Relaxed structures from a DFT study of C on In's site at the P core of the 30° Shockley partial in InP (F-43m)

They can include metastable forms and reference structures, such as a clean host or a free molecule. Learned potentials proposed many of the starting structures, and made any amorphous part.

The defect in the dipole's cell (CIn287P288, charge +1, net moment 2 μB), relaxed in r2SCAN:
576
Lattice="22.3452 -20.4671 0.9988 21.172 20.4671 -0.9253 0 0 16.707" pbc="T T T"
P 13.004 9.741 -0.411
P 27.519 9.782 -0.25
In 15.427 10.609 -0.281
In 29.912 10.66 -0.334
P 15.459 13.176 -0.256
P 17.907 6.391 -0.23
P 25.152 6.374 -0.191
In 20.325 7.231 -0.193
In 27.554 7.228 -0.249
P 20.287 9.784 -0.207
In 22.701 10.629 -0.2
P 22.694 13.184 -0.159
In 17.883 14.034 -0.174
In 25.1 14.034 -0.19
In 18.014 3.844 -0.15
In 25.228 3.82 -0.13
P 17.954 16.596 -0.082
P 25.114 16.586 -0.099
In 20.38 17.469 -0.053
In 22.947 0.415 0.026
In 27.997 -2.996 0.237
P 32.971 -3.763 0.375
In 11.171 -6.522 0.486
In 32.946 -6.352 0.484
P 11.18 -4.006 0.49
P 8.738 -7.268 0.629
In 6.329 -3.006 0.762
In 35.41 -2.951 0.841
P 6.366 -0.452 0.932
In 4.045 0.464 1.017
P 42.943 -0.438 1.102
In 40.552 0.433 1.158
P 4.422 2.997 1.245
P 35.626 -0.407 1.263
In 6.891 3.806 1.295
P 6.938 6.361 1.412
In 35.944 3.913 1.515
P 35.972 6.46 1.559
In 9.405 7.097 1.56
P 9.91 -0.676 1.694
P 33.537 3.141 1.708
In 31.149 7.301 1.707
P 31.135 9.845 1.736
In 11.795 10.636 1.655
P 11.92 2.945 1.757
P 14.255 6.382 1.76
P 28.769 6.391 1.834
In 16.678 7.229 1.847
P 16.656 9.786 1.82
In 26.311 10.624 1.845
In 12.174 0.432 1.936
In 14.337 3.833 1.85
In 28.824 3.834 1.896
P 21.53 6.371 1.903
In 23.94 7.22 1.897
P 23.904 9.775 1.886
In 19.076 10.633 1.88
P 19.088 13.191 1.918
P 26.298 13.177 1.883
In 21.503 14.045 1.938
P 31.291 -0.462 2.025
P 19.196 2.976 1.959
P 26.434 2.963 1.962
In 21.609 3.816 1.972
P 21.555 16.603 2.033
In 23.966 17.469 2.013
P 16.822 -0.408 2.065
P 24.177 -0.448 2.11
In 19.262 0.423 2.076
In 26.575 0.41 2.079
In 21.939 -16.615 2.249
P 19.526 -17.473 2.294
P 22.005 -14.056 2.336
In 24.426 -13.214 2.341
In 21.993 -6.391 2.335
P 21.925 -3.836 2.256
P 14.615 -3.721 2.286
In 17.044 -2.955 2.257
In 24.341 -3.001 2.267
In 33.531 0.67 2.266
In 17.204 -13.167 2.399
P 24.445 -10.654 2.37
P 17.197 -10.613 2.43
In 19.61 -9.78 2.374
In 26.87 -9.822 2.413
P 26.858 -7.26 2.382
P 19.578 -7.224 2.353
In 14.711 -6.305 2.405
P 29.236 -3.858 2.357
In 31.656 -2.982 2.406
P 31.746 -10.769 2.54
In 29.284 -6.423 2.457
In 9.95 -3.113 2.529
In 12.375 -9.788 2.567
P 12.345 -7.236 2.61
P 34.162 -7.249 2.597
In 7.525 -6.441 2.73
In 36.593 -6.418 2.821
P 7.544 -3.898 2.796
P 36.654 -3.852 2.91
In 7.809 0.408 2.868
In 39.101 -3.013 3.013
P 2.953 -0.439 3.123
P 39.363 -0.46 3.233
In 0.569 0.438 3.167
In 36.989 0.397 3.327
P 8.133 2.917 3.395
P 37.106 2.975 3.566
P 10.595 6.287 3.727
In 34.777 7.295 3.664
In 10.583 3.707 3.773
In 32.365 4.005 3.811
P 32.35 6.528 3.8
In 13.008 7.201 3.831
P 13.009 9.775 3.77
In 29.926 10.661 3.839
P 17.897 6.379 3.948
In 27.558 7.238 3.924
P 27.527 9.792 3.925
In 15.432 10.631 3.899
P 15.453 13.196 3.924
P 15.542 2.975 3.973
P 30.035 2.971 3.973
In 17.963 3.825 4.028
In 25.224 3.817 4.043
P 25.157 6.373 3.982
In 20.316 7.224 3.985
P 20.289 9.781 3.969
In 22.703 10.634 3.977
P 22.711 13.193 4.016
In 17.879 14.04 4.009
In 25.121 14.05 3.985
In 30.107 0.398 4.13
P 22.824 2.965 4.066
P 17.936 16.599 4.11
P 25.181 16.611 4.072
In 20.358 17.465 4.13
P 27.734 -0.469 4.202
P 20.532 -0.431 4.158
In 15.633 0.424 4.187
In 22.944 0.411 4.171
P 23.133 -17.472 4.334
In 25.561 -16.617 4.337
P 18.278 -3.815 4.341
In 20.69 -2.981 4.323
P 13.195 -0.402 4.264
In 18.328 -16.605 4.394
P 25.638 -14.06 4.432
In 20.801 -13.198 4.43
P 23.205 -7.244 4.432
In 18.356 -6.37 4.432
P 25.563 -3.857 4.375
In 27.984 -3.016 4.421
In 13.463 -2.941 4.439
P 18.387 -14.042 4.477
In 28.071 -13.229 4.494
P 28.098 -10.667 4.511
P 20.81 -10.638 4.462
In 23.229 -9.802 4.456
In 15.987 -9.742 4.514
P 15.939 -7.181 4.485
In 25.628 -6.415 4.46
P 32.985 -3.759 4.549
P 13.598 -10.63 4.623
In 30.535 -9.85 4.607
P 30.538 -7.266 4.559
In 11.109 -6.348 4.688
In 32.952 -6.349 4.657
P 11.062 -3.764 4.724
P 8.731 -7.256 4.807
In 6.426 -3.008 4.924
In 35.445 -2.991 5.004
P 6.716 -0.449 5.048
In 4.278 0.423 5.159
In 33.564 0.665 5.203
P 42.869 -0.441 5.299
P 35.807 -0.469 5.438
In 40.487 0.439 5.367
P 4.443 2.979 5.418
In 6.882 3.808 5.471
P 6.939 6.369 5.589
In 35.963 3.92 5.668
P 35.976 6.467 5.742
In 9.37 7.191 5.781
In 11.8 10.659 5.838
P 11.856 2.881 5.935
P 33.57 3.119 5.861
P 14.241 6.361 5.942
In 31.141 7.304 5.91
P 31.13 9.844 5.921
In 14.284 3.801 6.029
In 28.814 3.836 6.042
P 28.762 6.392 6.008
In 16.667 7.219 6.023
P 16.653 9.779 5.994
In 26.313 10.624 6.021
P 19.203 2.978 6.122
P 26.427 2.961 6.136
In 21.613 3.823 6.143
P 21.536 6.377 6.078
In 23.946 7.222 6.069
P 23.907 9.777 6.062
In 19.075 10.627 6.054
P 19.093 13.186 6.09
P 26.299 13.177 6.066
In 21.508 14.045 6.11
P 16.951 -0.426 6.239
P 31.458 -0.403 6.198
In 19.35 0.427 6.244
P 21.567 16.604 6.197
In 23.979 17.475 6.169
P 24.142 -0.451 6.283
In 26.537 0.406 6.275
In 21.931 -16.609 6.428
P 21.904 -3.833 6.428
In 17.085 -2.976 6.436
In 24.324 -3.002 6.442
P 19.515 -17.47 6.472
P 22.005 -14.052 6.512
In 24.426 -13.204 6.519
P 24.451 -10.646 6.546
P 19.562 -7.216 6.529
In 21.981 -6.389 6.51
P 14.686 -3.818 6.518
P 29.261 -3.846 6.53
In 17.202 -13.147 6.573
P 17.183 -10.587 6.608
In 19.603 -9.773 6.551
In 26.879 -9.816 6.595
P 26.869 -7.253 6.558
In 14.745 -6.373 6.601
In 29.299 -6.417 6.632
In 31.679 -2.941 6.576
In 12.127 0.396 6.554
P 31.736 -10.703 6.735
In 12.373 -9.808 6.71
P 12.357 -7.263 6.712
P 34.162 -7.232 6.778
In 7.528 -6.449 6.916
In 9.925 -3.09 6.948
In 36.593 -6.407 7.01
P 7.529 -3.903 7.014
P 36.64 -3.842 7.115
In 39.081 -2.991 7.201
P 2.993 -0.43 7.211
In 0.601 0.438 7.286
In 7.689 0.434 7.267
P 39.285 -0.434 7.448
In 36.9 0.473 7.574
P 8.095 2.957 7.589
P 9.954 -0.616 7.781
P 37.097 3.023 7.753
In 34.763 7.308 7.845
In 10.56 3.739 7.937
P 10.586 6.312 7.908
P 13.01 9.783 7.947
In 32.363 3.91 7.964
P 32.36 6.462 7.97
In 13.006 7.211 8.007
In 29.91 10.65 8.02
P 15.575 2.983 8.131
P 30.006 2.999 8.141
P 17.907 6.392 8.122
In 27.553 7.225 8.104
P 20.29 9.785 8.146
P 27.517 9.779 8.103
In 15.437 10.63 8.074
P 15.464 13.193 8.098
In 30.185 0.455 8.241
P 22.827 2.965 8.24
In 17.987 3.843 8.191
In 25.228 3.819 8.22
P 25.152 6.373 8.16
In 20.326 7.231 8.161
In 22.703 10.63 8.154
P 22.698 13.186 8.195
In 17.888 14.043 8.179
In 25.105 14.035 8.164
P 27.796 -0.449 8.35
P 17.956 16.603 8.271
P 25.126 16.589 8.251
In 20.38 17.472 8.299
P 20.541 -0.43 8.364
In 15.857 0.45 8.354
In 22.946 0.411 8.364
P 23.139 -17.473 8.504
In 25.566 -16.62 8.507
P 18.278 -3.817 8.546
P 25.573 -3.847 8.541
In 20.692 -2.981 8.511
In 18.333 -16.597 8.574
P 25.638 -14.063 8.604
P 18.389 -14.035 8.646
In 20.803 -13.194 8.606
P 20.815 -10.635 8.632
In 23.233 -9.797 8.63
P 23.211 -7.239 8.6
In 18.351 -6.373 8.622
In 25.634 -6.406 8.631
In 27.995 -3 8.584
P 13.515 -0.452 8.556
In 28.071 -13.239 8.677
P 28.097 -10.673 8.696
In 15.973 -9.743 8.713
P 15.928 -7.177 8.719
P 32.971 -3.76 8.73
In 13.541 -3.008 8.653
P 13.571 -10.603 8.811
In 30.528 -9.84 8.816
P 30.533 -7.26 8.75
In 32.948 -6.348 8.842
In 11.173 -6.553 8.851
P 11.226 -4.039 8.876
P 8.737 -7.278 8.986
In 6.346 -3.015 9.109
In 35.41 -2.949 9.195
P 6.394 -0.454 9.255
In 4.059 0.46 9.367
P 42.942 -0.435 9.457
In 40.551 0.436 9.511
P 35.624 -0.404 9.617
P 4.414 2.995 9.609
In 6.872 3.811 9.674
P 6.932 6.366 9.788
In 35.944 3.913 9.869
P 35.972 6.459 9.913
P 9.993 -0.625 10.033
In 9.382 7.138 10.001
In 11.797 10.645 10.023
P 11.934 2.932 10.056
P 33.537 3.141 10.062
P 14.26 6.388 10.111
In 31.15 7.304 10.062
P 31.137 9.849 10.094
In 14.344 3.838 10.191
In 28.826 3.837 10.249
P 28.771 6.394 10.187
In 16.683 7.235 10.199
In 23.949 7.228 10.25
P 16.658 9.791 10.173
P 23.91 9.783 10.24
In 19.078 10.636 10.232
In 26.317 10.633 10.2
P 26.307 13.186 10.239
P 19.213 2.983 10.294
P 26.437 2.965 10.313
In 21.622 3.829 10.317
P 21.539 6.382 10.256
P 19.089 13.194 10.271
In 21.505 14.046 10.291
P 31.287 -0.46 10.378
In 26.58 0.411 10.426
P 21.555 16.604 10.383
In 23.967 17.468 10.361
P 16.977 -0.42 10.487
P 24.182 -0.446 10.453
In 19.377 0.436 10.465
P 19.525 -17.471 10.645
In 21.938 -16.613 10.603
P 21.93 -3.835 10.6
In 17.092 -2.969 10.646
In 24.345 -2.998 10.615
In 12.247 0.456 10.601
In 33.528 0.67 10.619
P 22.004 -14.055 10.687
In 17.204 -13.166 10.748
In 24.425 -13.212 10.696
P 24.444 -10.652 10.722
In 19.611 -9.781 10.724
P 26.856 -7.258 10.735
P 19.58 -7.226 10.7
In 21.995 -6.391 10.684
P 29.234 -3.855 10.71
P 17.197 -10.612 10.776
In 26.869 -9.819 10.773
In 29.282 -6.42 10.815
In 14.725 -6.318 10.829
P 14.663 -3.736 10.824
In 31.654 -2.98 10.761
P 31.739 -10.74 10.931
In 12.375 -9.782 10.933
In 9.969 -3.092 10.866
P 12.347 -7.228 10.988
P 34.162 -7.242 10.957
In 7.535 -6.429 11.083
P 7.563 -3.881 11.149
In 36.594 -6.414 11.178
In 7.811 0.394 11.203
P 36.654 -3.849 11.265
In 39.101 -3.012 11.367
P 2.963 -0.44 11.471
In 0.577 0.437 11.518
P 39.363 -0.459 11.586
In 36.988 0.396 11.681
P 8.15 2.889 11.753
P 37.106 2.973 11.919
In 34.778 7.293 12.02
In 10.64 3.57 12.125
P 10.618 6.191 12.121
P 13.006 9.753 12.128
In 32.365 4.006 12.166
P 32.35 6.529 12.155
In 13.006 7.175 12.19
In 29.934 10.681 12.194
P 15.588 2.994 12.305
P 30.034 2.974 12.327
P 17.907 6.389 12.299
P 25.165 6.383 12.335
In 20.326 7.233 12.34
In 27.566 7.249 12.277
P 20.291 9.788 12.322
P 27.535 9.804 12.279
In 15.427 10.62 12.254
In 22.706 10.637 12.332
P 15.45 13.187 12.279
In 25.12 14.05 12.341
P 22.835 2.972 12.415
In 18.008 3.84 12.37
In 25.233 3.827 12.395
P 22.711 13.194 12.37
In 17.875 14.035 12.362
P 25.172 16.609 12.421
P 20.601 -0.432 12.545
In 22.995 0.421 12.537
In 30.106 0.4 12.484
P 17.936 16.596 12.463
In 20.358 17.463 12.482
P 27.733 -0.464 12.556
In 15.773 0.464 12.551
P 23.129 -17.472 12.69
In 18.328 -16.609 12.746
In 25.555 -16.619 12.702
P 25.564 -3.853 12.726
P 18.328 -3.832 12.714
In 20.73 -2.984 12.685
P 25.63 -14.061 12.79
P 18.387 -14.046 12.825
In 20.8 -13.199 12.782
P 20.811 -10.64 12.813
In 23.228 -9.8 12.808
P 23.206 -7.242 12.782
In 18.381 -6.385 12.796
In 25.628 -6.411 12.812
In 27.984 -3.011 12.773
In 28.06 -13.23 12.865
P 28.093 -10.666 12.873
In 15.999 -9.769 12.877
P 30.533 -7.259 12.924
P 15.97 -7.214 12.869
P 32.983 -3.758 12.905
In 13.432 -2.868 12.935
P 13.602 -10.632 12.982
In 30.527 -9.84 12.992
In 11.111 -6.289 13.05
In 32.949 -6.349 13.017
P 13.271 -0.218 12.99
P 11.03 -3.688 13.108
P 8.742 -7.232 13.165
In 6.414 -3.007 13.275
In 35.444 -2.993 13.36
P 6.723 -0.459 13.392
In 4.289 0.418 13.51
P 42.872 -0.443 13.648
In 33.563 0.663 13.557
In 40.489 0.437 13.72
P 35.807 -0.471 13.792
P 4.45 2.974 13.77
In 6.899 3.784 13.835
P 6.944 6.349 13.942
In 35.963 3.915 14.022
P 35.978 6.461 14.094
P 33.569 3.116 14.215
In 9.391 7.129 14.159
In 11.794 10.639 14.195
P 14.231 6.307 14.291
In 31.143 7.311 14.263
P 16.645 9.758 14.347
P 31.132 9.853 14.274
P 12.116 2.348 14.356
In 14.349 3.74 14.399
In 28.816 3.841 14.397
P 21.541 6.382 14.432
P 28.765 6.397 14.362
In 16.657 7.193 14.376
In 23.951 7.227 14.423
P 23.909 9.78 14.415
In 19.067 10.618 14.408
In 26.315 10.629 14.375
P 19.087 13.179 14.443
P 26.299 13.18 14.42
C 12.758 0.616 14.547
P 19.219 2.986 14.477
P 26.429 2.966 14.491
In 21.628 3.829 14.496
In 21.502 14.041 14.463
In 23.976 17.473 14.523
P 17.011 -0.423 14.605
P 31.456 -0.402 14.552
In 19.402 0.439 14.614
In 26.551 0.412 14.638
P 21.563 16.6 14.55
P 24.16 -0.447 14.657
P 19.512 -17.472 14.826
In 21.927 -16.611 14.784
P 21.927 -3.836 14.793
In 17.129 -2.97 14.79
In 24.341 -2.999 14.802
P 21.999 -14.053 14.866
In 17.208 -13.165 14.927
In 24.417 -13.203 14.874
P 24.445 -10.645 14.9
In 19.611 -9.782 14.908
P 19.581 -7.227 14.891
P 26.865 -7.249 14.913
In 21.995 -6.392 14.868
P 14.736 -3.836 14.882
P 29.258 -3.838 14.885
In 31.677 -2.939 14.931
P 17.197 -10.61 14.965
In 26.871 -9.812 14.951
In 14.755 -6.396 14.963
In 29.292 -6.407 14.99
P 31.74 -10.75 15.092
In 12.373 -9.796 15.06
P 12.356 -7.246 15.06
P 34.159 -7.247 15.132
In 7.525 -6.43 15.272
In 9.856 -2.943 15.328
In 36.589 -6.416 15.365
P 7.504 -3.892 15.369
P 36.64 -3.849 15.468
In 39.081 -2.996 15.555
P 2.994 -0.432 15.561
In 0.602 0.435 15.637
In 7.709 0.357 15.645
P 39.287 -0.438 15.801
In 36.902 0.47 15.927
P 8.112 2.898 15.928
P 37.097 3.02 16.108
P 10.003 -0.526 16.2
P 13.215 -0.188 16.193
P 10.623 6.114 16.209
In 34.764 7.304 16.195
In 10.646 3.445 16.258
In 32.363 3.91 16.316
P 32.36 6.462 16.322
In 12.985 7.159 16.352
P 15.607 2.998 16.51
P 30.006 3 16.495
In 15.699 0.453 16.59
In 30.188 0.457 16.598
P 22.825 2.967 16.6
P 20.541 -0.431 16.741
P 27.801 -0.445 16.713
In 13.424 -2.872 16.823
P 23.139 -17.475 16.856
In 18.333 -16.602 16.931
In 25.567 -16.622 16.857
P 18.294 -3.818 16.904
P 25.578 -3.846 16.904
In 20.704 -2.983 16.869
P 25.634 -14.064 16.953
P 18.39 -14.042 17.006
In 20.802 -13.197 16.964
In 28.068 -13.245 17.019
P 28.095 -10.677 17.043
P 20.816 -10.639 16.992
In 23.233 -9.798 16.988
P 23.214 -7.24 16.962
In 18.363 -6.374 16.974
In 25.635 -6.405 16.989
In 15.982 -9.767 17.062
P 30.532 -7.265 17.097
P 15.951 -7.208 17.058
P 13.573 -10.607 17.156
In 30.529 -9.847 17.156
